Relaxed surfaces of Ba6CaNi2W3O18 (I4/m)

Miller indices refer to the conventional cell with roughly a = 5.8 Å, c = 24.6 Å. A slab's termination, or an adsorbate's site, needn't be the most stable one. Unless it was free, the lattice is the bulk crystal's, which may come from another functional.

A (001) slab with OH added as an adsorbate (Ba12Ca2HNi4O37W6, net moment 0.7 μB), relaxed in r2SCAN with the first 20 atoms held:
62
Lattice="5.79 0 0 0 11.58 0 0 0 26.1055" pbc="T T F"
O 0.06 0.002 6.544
O 0.047 5.793 6.545
Ba 2.843 -0.001 6.719
O 2.884 2.895 6.704
Ba 5.781 2.894 6.728
Ba 2.852 5.79 6.72
O 2.883 8.684 6.704
Ba 5.782 8.682 6.729
Ni 5.787 0 8.54
Ni 5.787 5.789 8.54
O 1.527 1.53 8.623
O 4.26 1.529 8.608
W 2.893 2.895 8.631
O 1.525 4.258 8.62
O 4.257 4.263 8.609
O 1.527 7.319 8.622
O 4.259 7.319 8.609
W 2.893 8.685 8.631
O 1.525 10.048 8.621
O 4.257 10.053 8.607
O 2.899 8.686 10.542
O 2.899 2.896 10.561
O 0.005 -0.001 10.658
Ba 2.909 0.006 10.67
Ba 0 2.896 10.683
Ba 2.88 5.784 10.671
O 5.772 5.789 10.659
Ba 5.788 8.684 10.661
O 1.394 1.371 12.576
O 4.437 1.364 12.608
O 1.35 4.426 12.61
O 4.392 4.417 12.579
W 5.766 5.796 12.612
O 1.352 7.167 12.58
O 4.395 7.172 12.584
Ni 2.893 8.686 12.556
O 1.39 10.199 12.58
O 4.433 10.203 12.583
W 0.021 11.574 12.609
Ni 2.897 2.895 12.665
O 5.747 5.83 14.501
O 0.038 11.542 14.502
O 2.902 2.887 14.573
O 2.885 8.69 14.588
Ba 5.785 8.682 14.635
Ba 2.943 0.087 14.698
Ba 5.783 2.895 14.729
Ba 2.846 5.709 14.696
O 1.6 1.576 16.437
O 4.183 4.217 16.44
W 2.891 8.686 16.415
O 1.532 7.382 16.526
O 4.252 9.989 16.523
O 1.55 4.206 16.631
O 4.225 1.591 16.683
W 2.882 2.905 16.795
Ca 5.751 5.807 16.932
O 4.132 7.393 16.865
O 1.658 9.978 16.887
Ca 0.036 11.561 16.905
O 2.845 2.94 18.708
H 3.481 2.352 19.123

A (001) slab with OH added as an adsorbate (Ba12Ca2HNi4O37W6, net moment 0.5 μB), relaxed in r2SCAN with the first 20 atoms held:
62
Lattice="5.79 0 0 0 11.58 0 0 0 26.1055" pbc="T T F"
O 0.06 0.002 6.544
O 0.047 5.793 6.545
Ba 2.843 -0.001 6.719
O 2.884 2.895 6.704
Ba 5.781 2.894 6.728
Ba 2.852 5.79 6.72
O 2.883 8.684 6.704
Ba 5.782 8.682 6.729
Ni 5.787 0 8.54
Ni 5.787 5.789 8.54
O 1.527 1.53 8.623
O 4.26 1.529 8.608
W 2.893 2.895 8.631
O 1.525 4.258 8.62
O 4.257 4.263 8.609
O 1.527 7.319 8.622
O 4.259 7.319 8.609
W 2.893 8.685 8.631
O 1.525 10.048 8.621
O 4.257 10.053 8.607
O 2.899 2.897 10.539
O 5.783 0.006 10.644
O 2.895 8.682 10.56
Ba 0 2.893 10.666
O 0.011 5.794 10.654
Ba 2.903 5.794 10.676
Ba 5.788 8.685 10.688
Ba 2.883 11.575 10.674
W 5.77 0.003 12.607
O 1.361 1.38 12.571
O 4.403 1.384 12.575
Ni 2.887 2.888 12.551
O 1.385 4.414 12.58
O 4.432 4.415 12.577
W 0.012 5.782 12.615
O 1.392 7.167 12.59
O 4.429 7.152 12.593
Ni 2.881 8.671 12.635
O 1.358 10.212 12.594
O 4.408 10.217 12.56
O 5.759 0.035 14.492
O 0.018 5.755 14.501
O 2.881 2.894 14.575
Ba 5.779 2.886 14.646
O 2.948 8.705 14.579
Ba 2.924 5.893 14.713
Ba 5.769 8.68 14.732
Ba 2.851 11.472 14.692
W 2.881 2.885 16.393
O 1.569 7.355 16.478
O 4.173 9.997 16.452
O 1.535 1.581 16.558
O 4.232 4.188 16.556
O 1.534 9.986 16.62
O 4.203 7.365 16.68
O 4.142 1.588 16.798
O 1.627 4.186 16.809
W 2.855 8.678 16.792
Ca 5.748 0.005 16.937
Ca 0.012 5.765 16.927
O 2.843 8.742 18.707
H 3.513 8.192 19.121
